Relaxed structures: R-3c AlF3(0001) on Fdd2 PtF4(100)

4 cells of AlF3(0001) on 3 of PtF4(100), with [11-20] along [01-3]; the film is strained by +0.1% and −0.1% in the plane and −0.2% along its normal. The learned potential PET-MAD placed the film on the substrate, for up to three pairs of terminations. DFT then relaxed up to 6 Å on each side of the interface, with the rest of the substrate held and the rest of the film rigid, and the same atoms of each slab alone.

The strained slab of R-3c AlF3(0001) alone (36 Al and 108 F atoms), relaxed in r2SCAN+rVV10:
144
Lattice="8.3004 4.7977 0 -8.3004 4.7977 0 0 0 33.6" pbc="T T F"
F -5.529 4.836 7.03
F -1.359 7.215 7.038
F 2.358 5.669 7.244
F -2.027 3.134 7.253
F -0.105 1.32 7.617
F 4.083 3.669 7.663
Al -1.21 2.294 8.413
Al 3.004 4.706 8.413
Al -5.534 4.81 8.636
Al -1.396 7.21 8.645
F -4.062 5.27 9.42
F -1.626 5.692 9.439
F 0.076 7.671 9.43
F 2.521 8.098 9.441
F 0.009 2.997 9.543
F 2.461 3.347 9.472
F 6.621 5.728 9.492
F 1.674 0.969 9.551
F -2.455 3.269 9.639
F 4.18 5.393 9.571
F 1.701 5.674 9.61
F -2.482 8.16 9.571
Al 1.434 7.116 10.547
Al 1.382 2.467 10.562
Al -2.719 4.723 10.554
Al 5.543 4.861 10.588
F -3.021 6.235 11.547
F 1.128 8.63 11.546
F 0.3 1.462 11.598
F 2.79 1.937 11.588
F -3.897 3.881 11.616
F 1.155 3.876 11.639
F 4.446 3.865 11.609
F -1.35 4.335 11.63
F 6.948 4.328 11.598
F 0.259 6.277 11.615
F 2.799 6.72 11.629
F 5.318 6.274 11.652
Al -8.263 4.808 12.633
Al -4.118 7.206 12.632
Al -4.12 2.422 12.658
Al 0.031 4.822 12.659
F -1.087 0.97 13.688
F -2.736 2.912 13.689
F -5.238 3.369 13.688
F -0.229 3.372 13.69
F 3.063 3.369 13.688
F -6.887 5.311 13.689
F 1.414 5.311 13.689
F -4.379 5.771 13.69
F -1.087 5.768 13.688
F 3.921 5.771 13.69
F -2.736 7.71 13.689
F -0.229 8.169 13.69
Al -1.35 2.418 14.726
Al -5.5 4.816 14.726
Al 2.8 4.816 14.726
Al -1.35 7.215 14.726
F -2.471 1.464 15.763
F 2.536 1.467 15.763
F 0.035 1.921 15.764
F -6.621 3.863 15.763
F -1.614 3.866 15.763
F 1.679 3.863 15.763
F 6.686 3.866 15.763
F -4.115 4.319 15.764
F 4.185 4.319 15.764
F -2.471 6.262 15.763
F 2.536 6.265 15.763
F 0.035 6.718 15.764
Al 1.416 2.418 16.802
Al -2.734 4.817 16.802
Al 5.567 4.817 16.802
Al 1.416 7.216 16.802
F 1.155 0.973 17.843
F 2.797 2.912 17.842
F -2.996 3.372 17.843
F 0.296 3.369 17.841
F 5.305 3.372 17.843
F -1.353 5.311 17.842
F 6.947 5.311 17.842
F -3.854 5.768 17.841
F 1.155 5.771 17.843
F 4.446 5.768 17.841
F 2.797 7.71 17.842
F 0.296 8.167 17.841
Al 0.033 0.019 18.879
Al -4.117 2.418 18.879
Al 4.184 2.418 18.879
Al 0.033 4.816 18.879
F -0.231 1.467 19.916
F -2.732 1.921 19.917
F -4.381 3.866 19.916
F -1.088 3.863 19.916
F 3.919 3.866 19.916
F -6.882 4.319 19.917
F 1.418 4.319 19.917
F -5.238 6.262 19.916
F -0.231 6.265 19.916
F 3.063 6.262 19.916
F -2.732 6.718 19.917
F -1.088 8.661 19.916
Al -1.352 2.412 20.945
Al 2.798 4.81 20.945
Al -5.497 4.828 20.966
Al -1.346 7.226 20.966
F -1.579 0.956 22.006
F 0.031 2.889 21.978
F -5.75 3.376 22.006
F -2.471 3.358 21.98
F 2.571 3.355 22.006
F -4.096 5.305 22.002
F 4.181 5.288 21.978
F -1.599 5.775 22.006
F 1.679 5.756 21.98
F 0.054 7.704 22.002
F 1.699 0.987 22.068
F 5.849 3.386 22.068
Al -2.687 4.776 23.042
Al 1.463 7.175 23.042
Al 1.391 2.494 23.057
Al 5.542 4.893 23.057
F 1.091 3.918 24
F -2.982 6.274 24.048
F 5.241 6.317 24
F 1.168 8.673 24.048
F -3.807 3.932 24.125
F -1.324 4.254 24.072
F 0.343 6.331 24.125
F 2.826 6.653 24.072
F 0.308 1.518 24.185
F 2.735 1.924 24.179
F 4.458 3.917 24.185
F 6.885 4.323 24.179
Al -8.248 4.795 24.967
Al -4.098 7.194 24.967
Al -4.244 2.569 25.219
Al -0.093 4.968 25.219
F -5.42 3.436 26.034
F -1.27 5.835 26.034
F -3.147 2.073 26.365
F 1.003 4.472 26.365
F -4.117 7.113 26.586
F 0.033 9.512 26.586

The interface (36 Al, 204 F and 24 Pt atoms), relaxed in r2SCAN+rVV10:
264
Lattice="8.3004 4.7977 0 -8.3004 4.7977 0 0 0 53.76" pbc="T T F"
F -5.16 4.91 7.09
F 0.374 4.91 7.09
F 5.907 4.91 7.09
F -3.854 2.529 7.368
F 1.679 2.529 7.368
F -1.088 7.327 7.368
F 0.042 0.095 8.17
F -2.725 4.893 8.17
F 2.809 4.893 8.17
Pt -4.353 3.958 8.467
Pt 1.181 3.958 8.467
Pt 6.714 3.958 8.467
F -0.644 3.02 8.853
F 4.89 3.02 8.853
F 2.123 7.818 8.853
F -4.983 5.491 9.633
F 0.551 5.491 9.633
F 6.084 5.491 9.633
F -3.438 2.948 9.929
F 2.096 2.948 9.929
F -0.671 7.746 9.929
Pt -1.591 2.362 10.49
Pt 3.942 2.362 10.49
Pt 1.175 7.16 10.49
F 0.019 1.65 11.161
F -2.748 6.447 11.161
F 2.786 6.447 11.161
F -6.883 4.066 11.556
F -1.35 4.066 11.556
F 4.184 4.066 11.556
F -4.215 4.084 11.926
F 1.319 4.084 11.926
F 6.853 4.084 11.926
F -2.758 1.687 12.006
F 2.776 1.687 12.006
F 0.009 6.484 12.006
Pt -5.563 4.798 13.014
Pt -0.029 4.798 13.014
Pt 5.504 4.798 13.014
F 1.265 0.813 14.154
F -2.904 3.202 14.184
F -0.119 3.212 14.182
F 2.629 3.202 14.184
F 5.415 3.212 14.182
F -4.288 5.601 14.152
F -1.502 5.611 14.154
F 1.246 5.601 14.152
F 4.031 5.611 14.154
F 6.779 5.601 14.152
F -0.138 7.999 14.184
F 2.648 8.01 14.182
Pt 1.354 2.399 15.323
Pt -1.413 7.197 15.323
Pt 4.121 7.197 15.323
F -0.119 1.586 16.463
F 2.629 1.596 16.461
F -4.269 3.985 16.491
F -1.521 3.995 16.493
F 1.265 3.985 16.491
F 4.013 3.995 16.493
F 6.798 3.985 16.491
F -2.886 6.384 16.463
F -0.138 6.394 16.461
F 2.648 6.384 16.463
F 5.396 6.394 16.461
F 1.246 8.793 16.493
Pt -2.796 4.798 17.631
Pt 2.737 4.798 17.631
Pt 8.271 4.798 17.631
F 1.246 0.803 18.77
F -2.886 3.212 18.8
F -0.138 3.202 18.802
F 2.648 3.212 18.8
F 5.396 3.202 18.802
F -4.269 5.611 18.772
F -1.521 5.601 18.77
F 1.265 5.611 18.772
F 4.013 5.601 18.77
F 6.798 5.611 18.772
F -0.119 8.01 18.8
F 2.629 7.999 18.802
Pt -1.413 2.399 19.94
Pt 4.121 2.399 19.94
Pt 1.354 7.197 19.94
F -0.121 1.596 21.037
F 1.088 4.017 21.032
F 6.873 3.981 21.038
F 5.425 6.327 21.02
F -1.55 3.988 21.124
F 4.077 3.96 21.105
F -5.614 6.313 21.112
F -2.909 6.407 21.076
F -0.142 6.426 21.074
F 2.62 6.377 21.055
F 1.363 8.789 21.083
F -4.27 3.926 21.2
Pt 5.593 4.753 22.184
Pt -0.074 4.868 22.235
Pt -5.511 4.763 22.328
F -1.437 0.841 23.246
F 2.672 3.288 23.213
F 0.128 8.118 23.176
F -0.155 3.206 23.315
F 4.113 5.527 23.25
F 1.284 5.612 23.289
F -4.288 5.633 23.45
F 1.359 0.918 23.45
F -2.987 3.294 23.476
F 5.632 3.283 23.489
F -1.28 5.807 23.623
F 2.725 7.935 23.561
Pt 1.387 2.647 24.412
Pt 4.213 7.039 24.55
Pt -1.018 7.53 24.59
F 5.743 6.265 25.489
F 0.499 6.98 25.55
F -0.087 2.067 25.635
F 2.936 2.424 25.577
F 1.291 4.21 25.567
F 7.498 4.431 25.587
F -4.104 3.729 25.696
F 3.512 5.236 25.67
F -2.174 7.004 26.051
Al -1.218 1.107 26.621
Al 2.771 3.932 26.693
F -1.629 2.589 27.619
F 4.208 3.279 27.576
F 5.974 4.897 27.634
F 0.084 0.714 27.72
F 1.709 2.858 27.729
F -5.688 5.217 27.671
F 0.162 5.65 27.772
F -4.105 2.765 27.936
F 2.607 5.222 27.878
Al 1.536 1.226 28.66
Al -2.793 3.297 28.806
Al 5.441 3.678 28.784
Al 1.352 5.882 28.911
F -2.998 6.938 29.624
F -1.355 3.981 29.686
F 6.919 4.007 29.718
F -3.729 4.558 29.704
F 2.824 1.746 29.829
F 0.342 2.118 29.771
F 4.356 4.543 29.825
F -7.147 4.571 29.79
F 0.324 6.992 29.809
F 1.189 4.479 29.925
F 2.738 6.515 29.905
F -2.882 1.984 29.969
Al 0.002 3.508 30.828
Al -4.104 5.967 30.778
Al 0.047 8.421 30.815
Al 4.137 5.968 30.914
F -0.268 0.24 31.849
F -5.194 4.989 31.839
F -2.726 5.514 31.828
F -4.364 2.618 31.917
F -1.135 2.597 31.864
F 3.933 2.627 31.856
F 1.378 3.042 31.92
F -0.289 4.978 31.853
F 3.01 5.022 31.909
F 5.51 5.405 31.95
F -1.068 7.425 31.867
F 1.407 7.903 31.887
Al -1.363 1.166 32.917
Al -5.514 3.565 32.917
Al 2.787 3.565 32.917
Al -1.363 5.964 32.917
F 0.017 1.66 33.957
F -2.484 2.117 33.956
F 2.525 2.12 33.958
F -4.133 4.059 33.957
F 4.168 4.059 33.957
F -6.634 4.516 33.956
F -1.625 4.519 33.958
F 1.667 4.516 33.956
F 6.675 4.519 33.958
F 0.018 6.458 33.957
F -2.484 6.915 33.956
F 2.525 6.918 33.958
Al 1.404 1.166 34.994
Al -2.746 3.565 34.994
Al 5.554 3.565 34.994
Al 1.404 5.964 34.994
F 0.283 0.212 36.031
F -3.867 2.611 36.031
F 1.14 2.614 36.031
F 4.433 2.611 36.031
F -1.361 3.068 36.032
F -3.011 5.013 36.031
F 0.283 5.01 36.031
F 5.29 5.013 36.031
F -5.512 5.466 36.032
F 2.789 5.467 36.032
F 1.14 7.412 36.031
F -1.362 7.865 36.032
Al 0.02 3.565 37.07
Al -4.13 5.964 37.07
Al 4.17 5.964 37.07
Al 0.02 8.363 37.07
F -2.749 1.66 38.11
F -0.242 2.12 38.111
F 3.05 2.117 38.109
F -6.9 4.059 38.11
F 1.401 4.059 38.11
F -4.392 4.519 38.111
F -1.1 4.516 38.109
F 3.908 4.519 38.111
F 7.2 4.516 38.109
F -2.749 6.458 38.11
F -0.242 6.918 38.111
F 3.05 6.915 38.109
Al -1.363 1.166 39.147
Al -5.513 3.565 39.147
Al 2.787 3.565 39.147
Al -1.363 5.964 39.147
F -0.001 0.646 40.213
F -1.603 2.62 40.171
F 1.643 2.609 40.171
F 4.149 3.045 40.213
F -4.125 3.094 40.208
F -5.799 5.01 40.207
F -2.469 5.01 40.194
F 2.547 5.019 40.171
F 5.794 5.008 40.171
F 0.025 5.493 40.208
F -1.648 7.409 40.207
F 1.682 7.409 40.194
Al 1.371 1.176 41.233
Al -2.712 3.555 41.24
Al 5.521 3.574 41.233
Al 1.438 5.954 41.24
F 2.768 1.72 42.238
F -2.94 2.074 42.228
F 6.918 4.119 42.238
F 1.21 4.472 42.228
F 0.272 2.125 42.297
F -1.337 4.073 42.273
F -7.125 4.498 42.315
F -3.783 4.535 42.31
F 4.422 4.524 42.297
F 2.813 6.472 42.273
F -2.974 6.896 42.315
F 0.367 6.934 42.31
Al -4.202 5.979 43.247
Al -0.052 8.377 43.247
Al 0.043 3.641 43.348
Al 4.193 6.039 43.348
F -0.01 0.27 44.348
F 4.14 2.669 44.348
F -4.167 2.52 44.422
F -1.088 2.62 44.395
F 1.459 2.865 44.367
F -0.017 4.919 44.422
F 3.062 5.019 44.395
F 5.609 5.264 44.367
F -4.942 5.173 44.497
F -0.792 7.572 44.497
Al -1.304 1.102 45.147
Al 2.846 3.501 45.147
F -1.236 1.084 46.772
F 2.914 3.483 46.772

The strained slab of R-3c AlF3(0001) alone (36 Al and 108 F atoms), relaxed in r2SCAN+rVV10:
144
Lattice="8.3004 4.7977 0 -8.3004 4.7977 0 0 0 34.56" pbc="T T F"
F -1.344 1.225 6.567
F 2.796 3.619 6.57
Al -1.302 1.199 8.182
Al 2.845 3.598 8.187
F -3.745 3.182 8.841
F 0.402 5.58 8.845
F 0.132 0.634 8.92
F 4.284 3.039 8.923
F -5.634 5.247 8.921
F -1.479 7.65 8.925
F -1.374 2.733 8.97
F 1.608 2.734 8.995
F 2.778 5.133 8.976
F 5.763 5.129 8.99
Al 1.57 1.116 9.983
Al 5.722 3.516 9.985
Al -2.677 3.442 10.075
Al 1.472 5.841 10.077
F 0.366 2.057 11.037
F -1.27 4.058 11.011
F -7.049 4.494 11.043
F -3.712 4.538 11.012
F 4.521 4.456 11.04
F 2.884 6.454 11.005
F -2.897 6.893 11.044
F 0.434 6.934 11.012
F 2.869 1.708 11.108
F -2.876 2.033 11.098
F 7.022 4.109 11.109
F 1.275 4.43 11.096
Al 0.104 3.488 12.09
Al 4.253 5.888 12.089
Al -4.028 5.959 12.078
Al 0.123 8.355 12.079
F -0.133 0.189 13.145
F -4.313 2.55 13.115
F -1.036 2.565 13.111
F 4.022 2.588 13.15
F -0.162 4.945 13.119
F -5.126 4.959 13.111
F 3.113 4.964 13.109
F -2.65 5.444 13.123
F 5.63 5.41 13.148
F -0.98 7.359 13.111
F 1.502 7.838 13.125
F 1.479 3.007 13.152
Al -1.27 1.124 14.165
Al -5.421 3.523 14.165
Al 2.88 3.523 14.165
Al -1.27 5.922 14.165
F 0.111 1.618 15.205
F -2.391 2.075 15.204
F 2.618 2.078 15.206
F -4.04 4.017 15.205
F 4.261 4.017 15.205
F -6.541 4.474 15.204
F -1.532 4.477 15.206
F 1.76 4.474 15.204
F 6.768 4.477 15.206
F 0.111 6.416 15.205
F -2.391 6.873 15.204
F 2.618 6.876 15.206
Al 1.497 1.124 16.242
Al -2.653 3.523 16.242
Al 5.647 3.523 16.242
Al 1.497 5.922 16.242
F -3.774 2.569 17.279
F 1.233 2.572 17.279
F -1.269 3.026 17.279
F -7.925 4.968 17.279
F -2.918 4.971 17.279
F 0.376 4.968 17.279
F 5.383 4.971 17.279
F -5.419 5.425 17.279
F 2.882 5.425 17.279
F -3.774 7.367 17.279
F 1.233 7.37 17.279
F -1.269 7.823 17.279
Al 0.113 3.523 18.318
Al -4.037 5.922 18.318
Al 4.263 5.922 18.318
Al 0.113 8.321 18.318
F -2.656 1.618 19.358
F -0.149 2.078 19.359
F 3.143 2.075 19.357
F -6.807 4.017 19.358
F 1.494 4.017 19.358
F -4.299 4.477 19.359
F -1.007 4.474 19.357
F 4.001 4.477 19.359
F 7.293 4.474 19.357
F -2.656 6.416 19.358
F -0.149 6.876 19.359
F 3.143 6.873 19.357
Al -1.27 1.124 20.395
Al -5.42 3.523 20.395
Al 2.88 3.523 20.395
Al -1.27 5.922 20.395
F -1.51 2.578 21.419
F 1.736 2.567 21.419
F -2.376 4.968 21.442
F 2.64 4.977 21.419
F 5.887 4.965 21.419
F 1.775 7.367 21.442
F 0.092 0.604 21.461
F 4.242 3.003 21.461
F -4.032 3.052 21.455
F -5.706 4.968 21.455
F 0.118 5.451 21.455
F -1.555 7.367 21.455
Al 1.464 1.134 22.48
Al -2.619 3.513 22.488
Al 5.614 3.532 22.48
Al 1.531 5.912 22.488
F 2.861 1.679 23.486
F -2.847 2.032 23.476
F 0.364 2.083 23.544
F -1.244 4.031 23.521
F 7.011 4.077 23.486
F 1.303 4.43 23.476
F 4.515 4.482 23.544
F 2.907 6.43 23.521
F -7.031 4.455 23.563
F -3.69 4.493 23.558
F -2.881 6.854 23.563
F 0.46 6.892 23.558
Al -4.109 5.937 24.494
Al 0.041 8.335 24.494
Al 0.136 3.599 24.596
Al 4.286 5.997 24.596
F 0.083 0.228 25.596
F -0.995 2.578 25.643
F 4.233 2.627 25.596
F 1.552 2.823 25.614
F 3.155 4.977 25.643
F 5.702 5.222 25.614
F -4.074 2.478 25.67
F 0.076 4.877 25.67
F -4.849 5.131 25.745
F -0.699 7.53 25.745
Al -1.211 1.06 26.395
Al 2.939 3.459 26.395
F -1.143 1.042 28.02
F 3.008 3.441 28.02
